Cr3P2 (P4/mbm)

Cr3P2 was derived from Cr3B2 (P4/mbm; itself a constructed crystal) by replacing B by P.

Method
We optimised the atoms and lattice with plane-wave PBEsol in VASP, keeping the symmetry. We then ran TM (VASP) on the result.

Computing times, on virtual CPUs of a shared Intel Xeon server
Method | k-points | One run
PBEsol (VASP) | 6×6×11 | 2.8 min on 6 CPUs
TM (VASP) | 6×6×11 | 49 min on 2 CPUs
One run is the wall time to compute the 10-atom cell from scratch, at fixed geometry with those k-points, plus any analysis of its bands, orbitals and charges, which differs between methods.

A machine-learned potential finds that this structure, once disturbed, distorts and gains at least 13 meV per atom. The formation energy's elemental references include orthorhombic P. TM is Tao and Mo's meta-GGA, which comes from an expansion of the density matrix. The density of states is a broadened average over interpolated bands, and can be 20% or more from the value at the Fermi level itself. The spins were started parallel, and another order may lie lower.

Structure
The crystal is tetragonal, P4/mbm (No. 127), with a = 5.888 Å, c = 3.307 Å. Its sites are P 4g (0.143, 0.357, 0); Cr 2a (0, 0, 0), 4h (0.344, 0.156, 1/2).

Properties
Method | Formation energy (eV/atom) | Spin moment per atom (μB) | Volume per atom (Å³) | Density of states at E_F (states/eV per atom)
PBEsol | −0.321 | 0.47 | 11.47 | 1.11
TM | n/a | 0.59 | n/a | 1.00

It has no band gap in PBEsol, and the states at the Fermi level are mainly Cr d. The machine-learned potential MACE-MPA-0 has no result, as it relaxes the crystal to another structure.